Relaxed structures from a DFT study of interstitial H in amorphous In-Ga oxide (In:Ga = 2:1)

They can include metastable forms and reference structures, such as a clean host or a free molecule. Learned potentials proposed many of the starting structures, and made any amorphous part.

A periodic cell (Ga24HIn48O108, charge -1), relaxed in r2SCAN:
181
Lattice="13.1928 0 0 0 13.1928 0 0 0 13.1928" pbc="T T T"
O 9.309 3.262 0.126
O 4.592 10.483 0.068
O 3.969 2.784 0.204
In 1.28 6.95 0.168
O 12.456 8.04 0.19
In 11.363 12.193 0.245
In 4.749 7.154 0.376
In 8.333 9.223 0.36
Ga 0.317 1.711 0.465
O 6.614 2.6 0.602
In 3.235 11.966 0.642
In 8.1 12.317 0.729
O 9.617 0.543 0.813
In 0.56 9.732 0.794
Ga 10.966 7.046 0.941
O 6.662 8.009 0.884
O 1.729 0.347 1.071
Ga 10.727 4.199 1.21
Ga 5.231 3.658 1.303
O 5.508 5.406 1.288
In 7.507 6.077 1.337
O 4.609 0.302 1.408
O 12.318 0.673 1.522
O 1.418 2.965 1.468
O 7.2 10.679 1.598
O 9.648 5.793 1.68
In 8.364 2.134 1.798
O 3.859 8.239 1.844
O 12.176 10.946 1.813
In 5.339 9.691 1.88
O 1.905 10.909 1.879
O 12.218 5.153 2.089
O 1.081 7.815 2.14
In 3.05 1.648 2.202
O 9.161 8.909 2.235
O 7.379 0.291 2.443
O 10.31 2.815 2.392
Ga 0.421 4.056 2.563
In 0.5 12.582 2.637
O 11.333 7.682 2.689
O 4.32 11.352 2.836
O 4.335 3.207 2.884
Ga 5.623 12.763 2.949
In 10.894 9.809 3.001
Ga 11.421 1.57 3.192
O 7.339 3.191 3.298
O 1.531 5.247 3.427
O 7.443 6.401 3.352
O 12.778 2.829 3.647
In 12.979 6.754 3.621
In 2.704 7.759 3.566
In 9.594 6.518 3.705
In 7.968 9.869 3.729
O 9.5 11.319 3.739
Ga 2.709 10.902 3.811
O 2.119 0.854 3.94
O 6.04 8.95 3.854
O 4.847 0.862 4.044
O 4.221 6.399 4.021
Ga 5.931 7.057 4.127
O 12.385 0.238 4.178
Ga 5.781 2.519 4.213
O 6.637 11.685 4.203
O 0.969 11.352 4.25
O 9.791 1.377 4.397
In 3.305 4.565 4.46
O 9.533 4.588 4.493
In 8.354 12.947 4.452
Ga 8.597 2.983 4.731
O 3.282 9.395 4.693
O 11.826 9.686 4.835
O 9.097 8.194 4.876
O 1.092 7.524 5.083
In 0.577 1.875 5.217
O 5.201 3.938 5.223
O 11.444 6.452 5.154
Ga 3.404 0.413 5.293
O 7.152 1.648 5.271
In 5.384 10.478 5.437
O 3.418 11.777 5.438
In 12.457 11.554 5.463
O 2.228 3.248 5.652
O 6.383 6.914 5.933
In 10.962 4.513 5.956
In 10.857 8.365 6.17
O 7.444 9.773 6.176
O 12.097 2.701 6.346
Ga 7.827 7.969 6.3
O 9.264 3.022 6.499
In 10.353 1.139 6.557
O 4.273 1.328 6.641
O 8.697 12.887 6.579
O 1.654 0.837 6.765
In 5.503 5.117 6.853
Ga 0.885 7.567 6.891
O 5.781 12.031 6.901
O 11.837 12.956 6.866
In 6.341 0.768 6.973
O 3.629 6.079 6.954
In 2.554 10.565 7.033
Ga 2.862 2.406 7.245
O 4.606 9.707 7.238
O 0.502 11.046 7.22
O 10.457 10.168 7.327
O 9.212 7.399 7.393
In 8.532 11.002 7.603
O 12.395 8.124 7.667
O 0.766 5.952 7.792
O 2.111 8.62 7.847
In 4.151 7.822 7.945
O 4.137 3.711 7.996
O 7.158 4.667 7.96
O 11.105 4.83 7.985
In 0.368 13.006 8.113
In 12.267 3.132 8.448
O 1.443 3.167 8.401
In 8.635 3.206 8.489
In 2.476 5.053 8.524
Ga 5.258 11.186 8.498
O 7.112 1.704 8.64
O 10.303 1.867 8.62
In 12.105 10.111 8.613
O 3.403 11.686 8.615
O 5.963 7.152 8.736
H 7.085 11.238 8.663
In 12.308 6.18 9.08
Ga 9.264 7.876 9.14
O 8.441 9.479 9.346
O 12.791 1.377 9.36
Ga 6.979 5.64 9.513
O 3.416 1.484 9.606
O 12.186 12.03 9.569
O 3.092 6.875 9.711
In 4.806 3.035 9.829
O 5.543 12.612 9.877
In 10.786 0.38 9.989
O 0.567 9.985 10.001
O 5.098 9.956 9.977
O 9.063 12.254 9.979
Ga 3.505 12.875 10.028
O 10.61 7.013 10.076
In 1.444 1.94 10.159
O 8.5 4.398 10.232
O 1.538 12.87 10.177
In 7.412 0.445 10.344
O 12.545 4.303 10.253
O 8.015 7.01 10.281
In 1.764 8.38 10.362
In 6.492 8.496 10.366
O 5.626 4.869 10.519
O 10.837 9.856 10.485
O 3.071 4.248 10.618
O 0.072 7.203 10.661
Ga 0.335 11.615 10.839
Ga 9.135 10.588 10.851
Ga 4.127 5.944 11
O 6.111 2.11 11.144
O 8.982 1.668 11.222
In 11.673 8.316 11.484
In 9.371 5.965 11.583
O 5.135 7.416 11.574
In 5.579 11.213 11.626
O 7.475 9.958 11.716
In 7.645 3.385 11.942
O 3.858 12.798 11.92
O 11.468 0.499 11.952
O 1.13 2.325 12.1
Ga 12.456 4.354 12.05
O 6.812 12.848 12.365
O 1.821 8.744 12.474
O 7.697 5.377 12.628
O 13.151 11.315 12.581
Ga 10.263 1.758 12.657
In 2.405 3.926 12.665
O 11.095 5.474 12.74
O 3.191 5.952 12.747
In 5.239 1.115 12.771
O 9.821 7.831 12.771
O 0.689 5.06 12.936
O 9.589 11.069 12.856
O 11.905 2.931 13.18

A periodic cell (Ga24HIn48O108, charge -1), relaxed in HSE06:
181
Lattice="13.1928 0 0 0 13.1928 0 0 0 13.1928" pbc="T T T"
O 9.303 3.268 0.149
O 4.598 10.495 0.067
O 3.97 2.799 0.181
In 1.285 6.947 0.199
O 12.443 8.043 0.188
In 11.344 12.199 0.231
In 4.768 7.127 0.389
In 8.333 9.214 0.374
Ga 0.3 1.723 0.45
O 6.614 2.592 0.601
In 3.25 11.974 0.657
In 8.094 12.298 0.719
O 9.588 0.543 0.793
In 0.537 9.743 0.754
Ga 10.954 7.047 0.945
O 6.671 7.993 0.885
O 1.728 0.346 1.083
Ga 10.727 4.193 1.21
Ga 5.228 3.644 1.296
O 5.529 5.387 1.284
In 7.52 6.072 1.33
O 4.605 0.323 1.412
O 12.315 0.668 1.498
O 1.413 2.965 1.453
O 7.184 10.667 1.605
O 9.654 5.791 1.694
In 8.367 2.126 1.795
O 3.883 8.217 1.849
O 1.89 10.901 1.835
O 12.173 10.944 1.798
In 5.328 9.685 1.873
O 12.227 5.141 2.089
O 1.093 7.782 2.146
In 3.035 1.648 2.196
O 9.163 8.891 2.235
O 7.382 0.27 2.439
O 10.32 2.802 2.384
Ga 0.423 4.04 2.565
In 0.485 12.561 2.597
O 11.337 7.682 2.687
O 4.308 11.361 2.805
O 4.331 3.189 2.873
In 10.888 9.81 2.982
Ga 5.623 12.76 2.954
Ga 11.431 1.566 3.188
O 7.352 3.148 3.313
O 7.439 6.401 3.34
O 1.536 5.215 3.431
O 12.798 2.805 3.645
In 12.973 6.74 3.61
In 2.704 7.749 3.565
In 9.585 6.508 3.714
In 7.955 9.856 3.692
O 9.469 11.297 3.681
Ga 2.726 10.907 3.804
O 6.04 8.948 3.865
O 2.148 0.878 3.957
O 4.214 6.392 4.037
O 12.396 0.22 4.141
O 4.868 0.854 4.059
Ga 5.931 7.048 4.131
Ga 5.795 2.502 4.234
O 0.999 11.381 4.226
O 6.623 11.681 4.222
O 9.802 1.382 4.387
In 3.31 4.538 4.428
In 8.374 12.939 4.404
O 9.523 4.584 4.511
Ga 8.609 2.962 4.743
O 3.265 9.392 4.667
O 11.789 9.73 4.829
O 9.087 8.188 4.876
O 11.431 6.448 5.14
O 1.079 7.495 5.069
In 0.598 1.883 5.221
O 5.188 3.927 5.217
Ga 3.42 0.409 5.292
O 7.148 1.644 5.307
In 12.488 11.572 5.434
O 3.455 11.767 5.448
In 5.412 10.463 5.473
O 2.253 3.241 5.658
O 6.392 6.89 5.931
In 10.959 4.51 5.953
In 10.85 8.375 6.155
O 7.43 9.75 6.215
O 12.11 2.713 6.339
Ga 7.829 7.952 6.302
O 9.277 3.014 6.512
O 8.769 12.875 6.466
In 10.361 1.135 6.55
O 4.287 1.276 6.672
O 1.653 0.842 6.77
In 5.494 5.091 6.85
O 11.867 12.973 6.826
Ga 0.876 7.552 6.878
In 6.366 0.72 6.989
O 3.648 6.064 7.003
In 2.535 10.55 7.013
O 5.868 11.951 6.998
Ga 2.878 2.394 7.247
O 4.566 9.704 7.244
O 0.502 11.053 7.197
O 10.445 10.139 7.349
O 9.21 7.428 7.406
In 8.538 11.017 7.537
O 12.39 8.126 7.636
O 0.771 5.964 7.823
O 2.108 8.612 7.796
O 4.133 3.685 8.015
O 7.133 4.65 7.965
O 11.13 4.826 7.964
In 4.137 7.817 7.959
In 0.364 13.002 8.095
In 12.267 3.129 8.44
O 1.449 3.161 8.411
In 8.623 3.186 8.495
In 2.472 5.044 8.528
Ga 5.148 11.197 8.522
O 7.166 1.65 8.631
O 10.308 1.85 8.624
In 12.105 10.096 8.6
O 3.337 11.692 8.628
H 7.514 11.839 8.705
O 5.943 7.168 8.756
In 12.283 6.179 9.07
Ga 9.247 7.932 9.145
O 12.796 1.371 9.337
O 8.371 9.518 9.345
Ga 6.967 5.644 9.505
O 12.188 12.017 9.543
O 3.403 1.491 9.658
O 3.068 6.907 9.725
In 4.766 3.061 9.874
O 5.521 12.591 9.879
In 10.83 0.39 10.002
O 0.584 9.987 9.96
O 5.17 9.983 9.96
O 10.579 7.013 10.059
Ga 3.484 12.884 10.057
In 1.427 1.93 10.159
O 12.513 4.304 10.246
O 8.479 4.404 10.217
O 1.523 12.874 10.195
In 7.437 0.422 10.339
O 8.008 7.017 10.27
O 9.157 12.325 10.279
In 1.714 8.36 10.379
In 6.495 8.488 10.385
O 5.6 4.897 10.512
O 10.801 9.804 10.461
O 3.056 4.285 10.617
O 0.017 7.22 10.636
Ga 0.329 11.6 10.816
Ga 9.125 10.583 10.863
Ga 4.114 5.978 11.002
O 6.1 2.113 11.133
O 8.948 1.73 11.236
In 11.626 8.287 11.495
In 9.357 5.961 11.562
O 5.121 7.442 11.592
In 5.588 11.22 11.634
O 7.482 9.951 11.74
In 7.648 3.378 11.939
O 3.86 12.797 11.937
O 11.472 0.533 11.967
Ga 12.443 4.375 12.044
O 1.13 2.332 12.093
O 6.801 12.848 12.37
O 1.786 8.727 12.47
O 13.099 11.294 12.544
O 7.71 5.364 12.628
Ga 10.236 1.767 12.653
In 2.398 3.933 12.655
O 11.079 5.485 12.731
In 5.242 1.119 12.767
O 3.193 5.955 12.76
O 9.806 7.818 12.775
O 0.696 5.082 12.896
O 9.596 11.032 12.939
O 11.902 2.955 13.175

A periodic cell (Ga24HIn48O108, charge -1), relaxed in r2SCAN:
181
Lattice="13.1928 0 0 0 13.1928 0 0 0 13.1928" pbc="T T T"
In 1.223 6.928 0.086
O 12.419 8.075 0.114
O 4.544 10.536 0.079
O 9.298 3.291 0.179
In 11.316 12.187 0.214
O 3.978 2.815 0.261
In 8.288 9.247 0.3
In 4.683 7.154 0.412
Ga 0.332 1.695 0.491
O 6.616 2.644 0.637
In 0.545 9.703 0.712
In 3.214 12.001 0.707
In 8.079 12.328 0.73
O 9.604 0.525 0.793
Ga 10.871 7.129 0.927
O 6.604 8.054 0.877
O 1.772 0.319 1.224
Ga 10.697 4.205 1.295
O 5.51 5.433 1.297
O 12.336 0.602 1.405
Ga 5.223 3.684 1.374
In 7.485 6.15 1.389
O 4.628 0.325 1.454
O 1.408 2.94 1.512
O 7.179 10.699 1.6
O 9.607 5.813 1.746
O 12.127 10.847 1.717
In 8.361 2.138 1.814
O 3.806 8.308 1.846
In 5.317 9.717 1.861
O 1.842 10.842 1.878
O 1.065 7.669 2.104
O 9.17 8.903 2.125
O 12.202 4.978 2.228
In 3.054 1.659 2.337
O 10.362 2.68 2.347
O 7.39 0.284 2.467
In 0.398 12.423 2.571
Ga 0.372 3.865 2.72
O 11.358 7.641 2.658
O 4.282 11.387 2.825
O 4.355 3.228 2.95
In 10.883 9.758 3
Ga 5.625 12.781 3.002
Ga 11.388 1.391 3.184
O 7.359 3.199 3.334
O 7.37 6.488 3.421
In 2.634 7.837 3.549
In 12.959 6.641 3.608
O 12.847 2.47 3.704
O 1.402 5.044 3.675
In 7.966 9.769 3.698
O 9.444 11.24 3.728
In 9.554 6.445 3.804
O 5.968 8.992 3.836
Ga 2.772 10.979 3.883
O 11.982 12.952 3.853
O 4.125 6.43 3.96
O 4.859 0.891 4.077
O 2.186 1.007 4.152
Ga 5.823 7.099 4.192
Ga 5.792 2.546 4.259
O 6.61 11.731 4.298
O 9.8 1.363 4.44
O 9.709 4.441 4.357
O 1.106 11.569 4.359
In 8.403 12.919 4.417
Ga 8.63 2.958 4.737
In 3.269 4.663 4.69
O 11.979 9.664 4.747
O 9.249 8.287 4.755
O 3.153 9.427 4.798
O 1.069 7.483 5.067
O 11.439 6.458 5.188
O 7.173 1.623 5.287
O 5.235 3.982 5.259
Ga 3.485 0.441 5.392
In 0.722 2.017 5.444
In 12.418 11.558 5.438
In 5.528 10.406 5.531
O 3.648 11.792 5.516
O 2.364 3.275 5.935
H 8.43 6.155 5.885
In 10.924 4.562 6.011
O 6.074 7.108 6.047
In 10.911 8.443 6.108
O 7.493 9.585 6.073
Ga 7.959 7.683 6.224
O 12.169 2.84 6.391
O 9.267 3.051 6.508
O 12.121 0.047 6.645
In 10.396 1.175 6.556
O 8.765 12.889 6.566
O 4.464 1.216 6.77
O 3.554 5.974 6.845
O 1.816 0.83 6.895
In 5.554 5.118 6.9
Ga 0.85 7.537 6.872
In 2.545 10.524 6.924
In 6.533 0.681 7.029
O 10.594 10.438 7.095
O 0.513 11.051 7.234
O 4.592 9.718 7.268
O 6.362 11.781 7.306
In 8.509 10.931 7.393
Ga 3.039 2.286 7.47
O 9.361 7.831 7.508
O 12.397 8.157 7.647
O 0.686 5.928 7.781
In 4.171 7.743 7.757
O 2.112 8.588 7.835
O 7.213 4.75 8.008
O 4.204 3.731 8.085
O 10.974 4.792 8.061
In 0.422 13.008 8.122
In 12.267 3.137 8.496
O 1.425 3.16 8.493
In 8.702 3.301 8.52
In 2.43 5.019 8.468
In 12.093 10.13 8.506
O 3.377 11.753 8.537
O 10.323 1.878 8.602
Ga 5.145 11.144 8.569
O 7.201 1.752 8.661
O 5.857 7.108 8.797
In 12.224 6.161 9.082
O 8.12 9.788 9.178
Ga 9.307 8.239 9.268
O 12.787 1.345 9.378
O 3.39 1.501 9.516
O 12.114 11.999 9.536
Ga 7.011 5.715 9.566
O 3.074 6.799 9.639
In 4.795 3.095 9.939
O 8.973 12.346 9.918
O 5.571 12.591 9.869
In 10.748 0.401 9.983
O 4.989 9.994 10.033
Ga 3.497 12.897 10.013
O 10.596 7.028 10.099
O 0.3 9.84 10.117
In 1.414 1.938 10.209
O 10.473 9.632 10.218
O 1.522 12.804 10.157
O 12.472 4.291 10.289
O 8.495 4.494 10.277
O 8.018 7.206 10.262
In 1.738 8.32 10.267
In 7.397 0.547 10.387
In 6.349 8.501 10.369
O 5.661 4.922 10.596
O 3.08 4.219 10.685
O 0.08 7.124 10.652
Ga 8.95 10.704 10.786
Ga 0.275 11.59 10.804
Ga 4.091 5.946 11
O 8.986 1.76 11.239
O 6.106 2.148 11.194
In 11.723 8.388 11.377
In 9.367 6.064 11.578
O 5.02 7.457 11.603
O 7.382 9.973 11.684
In 5.536 11.275 11.655
O 11.413 0.482 11.918
O 3.843 12.863 11.907
In 7.642 3.475 11.998
Ga 12.375 4.388 12.085
O 1.252 2.2 12.17
O 1.806 8.718 12.389
O 6.795 12.89 12.378
O 13.099 11.307 12.538
Ga 10.275 1.792 12.675
In 2.389 3.911 12.731
O 7.714 5.475 12.661
O 9.8 7.897 12.732
O 9.531 11.094 12.725
In 5.228 1.16 12.834
O 11.055 5.503 12.832
O 3.15 5.946 12.764
O 0.654 5.02 12.933
O 11.901 2.905 13.146

A periodic cell (Ga24HIn48O108, charge -1), relaxed in HSE06:
181
Lattice="13.1928 0 0 0 13.1928 0 0 0 13.1928" pbc="T T T"
O 12.415 8.039 0.129
O 4.582 10.572 0.104
In 11.254 12.208 0.14
O 9.279 3.287 0.218
In 1.267 6.93 0.199
O 3.966 2.828 0.262
In 8.277 9.241 0.31
Ga 0.33 1.706 0.468
In 4.707 7.127 0.466
In 0.446 9.77 0.467
O 6.602 2.634 0.658
In 3.22 12.013 0.697
In 8.052 12.312 0.741
O 9.567 0.512 0.756
O 6.621 8.033 0.895
Ga 10.865 7.092 0.965
O 1.794 0.355 1.223
O 12.346 0.566 1.301
Ga 10.694 4.159 1.31
O 5.534 5.417 1.341
Ga 5.209 3.677 1.382
In 7.504 6.139 1.405
O 4.624 0.337 1.473
O 1.384 2.954 1.494
O 7.174 10.677 1.611
O 12.056 10.827 1.595
O 1.732 10.858 1.594
In 8.353 2.107 1.818
O 9.612 5.785 1.774
O 3.828 8.302 1.875
In 5.306 9.726 1.881
O 9.189 8.898 2.112
O 12.193 4.937 2.229
O 1.13 7.478 2.197
In 3.035 1.664 2.344
O 10.364 2.611 2.347
In 0.373 12.355 2.415
O 7.39 0.26 2.482
Ga 0.34 3.815 2.737
O 11.376 7.625 2.675
O 4.223 11.399 2.818
O 4.338 3.223 2.959
In 10.896 9.762 2.963
Ga 5.609 12.784 3.016
Ga 11.384 1.343 3.21
O 7.38 3.15 3.358
O 7.385 6.482 3.426
In 12.97 6.596 3.63
In 2.659 7.849 3.593
O 12.848 2.404 3.716
In 7.98 9.719 3.686
O 9.41 11.209 3.72
O 11.964 12.861 3.724
O 1.36 4.919 3.768
In 9.562 6.407 3.832
O 5.984 8.983 3.847
O 4.132 6.421 3.999
Ga 2.843 11.032 4.013
O 4.877 0.893 4.106
O 2.231 1.113 4.205
Ga 5.84 7.083 4.205
O 1.135 11.579 4.193
Ga 5.823 2.524 4.291
O 6.571 11.724 4.308
O 9.739 4.399 4.36
In 8.393 12.878 4.431
O 9.809 1.316 4.465
In 3.299 4.605 4.622
Ga 8.662 2.92 4.745
O 11.95 9.71 4.727
O 9.254 8.26 4.753
O 3.19 9.437 4.827
O 1.08 7.467 5.063
O 11.441 6.443 5.188
O 7.192 1.591 5.318
O 5.249 3.969 5.261
In 12.501 11.59 5.344
Ga 3.495 0.49 5.43
In 0.774 2.138 5.465
In 5.581 10.381 5.575
O 3.628 11.833 5.586
H 8.502 6.119 5.875
O 2.411 3.342 6.004
In 10.928 4.555 6.018
O 6.133 7.076 6.048
In 10.911 8.463 6.089
O 7.521 9.574 6.077
Ga 7.989 7.649 6.221
O 12.212 2.886 6.414
O 9.278 3.033 6.519
O 12.116 0.06 6.553
In 10.376 1.152 6.578
O 8.788 12.847 6.565
O 4.484 1.238 6.804
O 1.825 0.889 6.906
In 5.537 5.11 6.901
O 3.593 6.005 6.906
Ga 0.872 7.53 6.86
In 2.576 10.538 7.025
In 6.536 0.671 7.052
O 10.601 10.388 7.141
O 0.549 11.11 7.136
O 4.617 9.726 7.295
O 6.384 11.779 7.322
In 8.544 10.9 7.387
Ga 3.065 2.314 7.517
O 9.363 7.822 7.508
O 12.413 8.17 7.591
O 0.691 5.952 7.809
In 4.17 7.761 7.81
O 2.139 8.584 7.793
O 7.189 4.755 8.016
In 0.393 13.055 8.042
O 4.215 3.753 8.133
O 10.968 4.801 8.051
O 1.435 3.191 8.536
In 12.264 3.168 8.513
In 8.679 3.301 8.52
In 2.434 5.041 8.466
In 12.17 10.116 8.464
O 10.317 1.877 8.606
Ga 5.185 11.154 8.6
O 3.42 11.762 8.576
O 7.245 1.72 8.662
O 5.842 7.142 8.839
In 12.184 6.19 9.051
O 8.155 9.809 9.184
O 12.783 1.357 9.336
Ga 9.283 8.239 9.264
O 12.131 12.014 9.436
O 3.404 1.534 9.536
Ga 6.984 5.722 9.571
O 3.041 6.821 9.68
In 10.761 0.379 9.939
O 0.579 10 9.875
O 5.593 12.605 9.89
In 4.759 3.143 10.002
O 8.984 12.366 9.977
Ga 3.523 12.932 10.023
O 10.522 6.986 10.091
O 5.031 10.01 10.058
O 1.542 12.882 10.133
In 1.404 1.924 10.198
O 10.491 9.616 10.244
O 12.429 4.339 10.284
O 8.457 4.487 10.277
O 7.99 7.212 10.276
In 1.701 8.326 10.268
In 7.399 0.563 10.412
In 6.325 8.483 10.436
O 13.148 7.285 10.537
O 5.637 4.962 10.619
O 3.073 4.26 10.724
Ga 0.312 11.63 10.687
Ga 8.958 10.698 10.79
Ga 4.061 5.973 11.041
O 6.078 2.161 11.207
O 8.921 1.811 11.269
In 11.567 8.295 11.444
In 9.327 6.031 11.577
O 4.987 7.473 11.66
O 7.385 9.958 11.692
In 5.552 11.286 11.669
O 11.359 0.519 11.87
O 3.853 12.873 11.913
In 7.626 3.465 12.016
O 1.222 2.235 12.146
Ga 12.358 4.413 12.083
O 12.93 11.273 12.343
O 1.76 8.669 12.362
O 6.782 12.899 12.399
Ga 10.24 1.807 12.662
In 2.366 3.923 12.738
O 7.706 5.45 12.684
O 9.493 11.086 12.729
In 5.22 1.166 12.85
O 11.028 5.513 12.825
O 3.162 5.941 12.836
O 9.779 7.863 12.761
O 0.659 5.078 12.853
O 11.876 2.929 13.138

A periodic cell (Ga24HIn48O108, charge -1), relaxed in r2SCAN:
181
Lattice="13.1928 0 0 0 13.1928 0 0 0 13.1928" pbc="T T T"
O 11.878 2.934 0.01
O 12.338 8.149 0.046
O 4.569 10.475 0.065
O 9.279 3.321 0.154
In 4.701 7.075 0.224
O 3.981 2.701 0.442
In 8.336 9.272 0.422
Ga 0.351 1.653 0.545
In 11.426 12.265 0.47
In 3.194 11.944 0.635
O 6.632 2.658 0.666
O 6.571 8.043 0.74
O 9.811 10.968 0.689
Ga 10.887 7.122 0.809
O 9.581 0.636 0.871
In 0.546 9.696 0.876
In 8.147 12.295 0.892
O 1.743 0.3 1.179
Ga 10.733 4.248 1.228
O 5.479 5.429 1.295
In 7.493 6.161 1.28
Ga 5.266 3.669 1.434
O 4.601 0.197 1.478
O 12.344 0.71 1.637
O 1.433 2.912 1.551
O 9.643 5.818 1.659
O 3.829 8.142 1.687
O 7.083 10.697 1.718
In 8.386 2.184 1.835
O 0.924 7.705 1.917
In 5.261 9.632 1.89
O 1.958 10.847 1.968
O 12.349 10.993 2.003
O 12.273 5.148 2.185
In 3.116 1.607 2.32
O 10.361 2.875 2.428
O 8.972 8.784 2.351
O 7.362 0.313 2.52
O 11.237 7.791 2.537
Ga 0.526 4.097 2.64
In 10.746 9.93 2.831
In 0.583 12.55 2.791
O 4.41 3.198 3.023
O 4.345 11.265 2.973
Ga 5.614 12.709 3.011
Ga 11.491 1.643 3.246
In 2.563 7.418 3.16
O 1.87 5.204 3.276
O 7.417 6.324 3.305
O 7.364 3.181 3.365
In 12.793 6.844 3.487
O 12.884 2.862 3.731
In 9.547 6.558 3.66
In 7.887 9.9 3.771
Ga 2.725 10.743 3.845
O 9.431 11.333 3.827
O 5.975 8.968 3.87
O 2.143 0.743 4.006
O 4.822 0.835 4.093
O 4.235 6.54 4.14
Ga 5.99 7.09 4.059
O 12.426 0.255 4.254
Ga 5.798 2.51 4.306
O 9.85 1.428 4.424
O 3.129 9.057 4.42
O 6.628 11.791 4.378
In 8.377 13.047 4.434
O 9.536 4.646 4.544
O 1.078 11.343 4.458
In 3.401 4.555 4.632
O 11.769 9.69 4.693
Ga 8.626 3.035 4.772
O 1.008 7.291 4.91
O 9.001 8.124 4.915
O 11.386 6.524 5.13
O 7.169 1.629 5.318
In 0.63 1.825 5.297
O 5.322 3.96 5.342
Ga 3.422 0.29 5.356
In 12.424 11.496 5.512
In 5.509 10.583 5.645
O 3.547 11.603 5.573
O 2.353 3.087 5.699
O 6.276 7.016 5.911
In 10.974 4.587 6.006
In 3.712 7.819 6.027
In 10.762 8.442 6.098
O 7.473 9.788 6.078
O 12.139 2.741 6.375
Ga 7.778 7.969 6.358
O 9.287 3.026 6.529
O 3.472 5.829 6.536
In 10.443 1.199 6.565
O 8.711 13.025 6.593
O 4.386 1.114 6.734
Ga 0.605 7.523 6.687
O 1.741 0.733 6.821
O 11.914 12.997 6.895
In 5.532 5.186 6.999
In 6.48 0.75 7.058
O 10.519 10.379 7.087
O 2.071 8.492 7.246
O 4.541 9.448 7.154
In 2.525 10.55 7.207
Ga 2.965 2.254 7.334
O 6.304 11.846 7.333
O 0.487 11.043 7.391
In 8.554 11.11 7.366
O 9.176 7.615 7.492
O 12.281 8.19 7.606
O 0.569 5.935 7.653
O 4.149 3.674 8.029
O 7.305 4.75 7.966
O 11.063 4.8 8.056
In 2.392 5.079 8.18
In 0.373 13.036 8.231
O 1.459 3.198 8.335
In 12.299 3.122 8.477
In 8.711 3.3 8.536
O 5.657 6.75 8.528
In 11.974 10.175 8.542
O 10.366 1.91 8.642
O 3.554 11.625 8.697
O 7.014 1.829 8.751
Ga 5.367 11.191 8.769
O 8.091 9.811 8.944
In 12.298 6.172 9.149
Ga 9.115 8.164 9.242
In 4.415 8.175 9.356
O 3.363 1.345 9.451
O 12.927 1.421 9.482
Ga 6.958 5.74 9.512
O 12.02 12.036 9.639
In 4.962 2.817 9.731
O 3.038 6.371 9.664
O 8.987 12.383 9.81
O 5.421 9.871 10.026
O 5.758 12.515 10.045
In 10.754 0.472 10.077
O 10.602 7.053 10.055
O 1.466 12.567 10.148
Ga 3.339 12.805 10.134
In 1.575 2.247 10.215
O 10.343 9.611 10.158
O 12.641 4.281 10.28
O 8.529 4.44 10.299
O 7.901 7.176 10.254
O 13.188 9.787 10.265
In 1.807 8.598 10.378
Ga 8.808 10.657 10.432
In 7.447 0.526 10.498
O 5.691 4.711 10.523
O 0.189 7.155 10.75
O 3.162 3.718 10.862
Ga 4.014 5.464 10.921
Ga 0.128 11.569 10.922
O 9.082 1.702 11.215
O 6.129 2.08 11.27
H 6.085 7.351 11.268
In 11.699 8.457 11.305
O 5.112 7.29 11.355
In 9.318 6.091 11.504
In 5.767 11.114 11.738
O 7.785 10.377 11.903
O 3.834 12.843 11.94
O 11.421 0.446 12.05
In 7.605 3.485 11.985
Ga 12.417 4.339 12.071
O 1.16 2.191 12.188
O 1.793 8.817 12.531
O 6.857 12.895 12.536
O 7.637 5.492 12.581
O 3.192 5.842 12.614
Ga 10.27 1.8 12.725
O 11.079 5.508 12.736
O 9.712 7.886 12.736
O 13.104 11.326 12.687
In 5.263 1.094 12.895
In 2.398 3.807 12.885
O 0.672 4.975 12.987
In 1.066 6.948 12.959
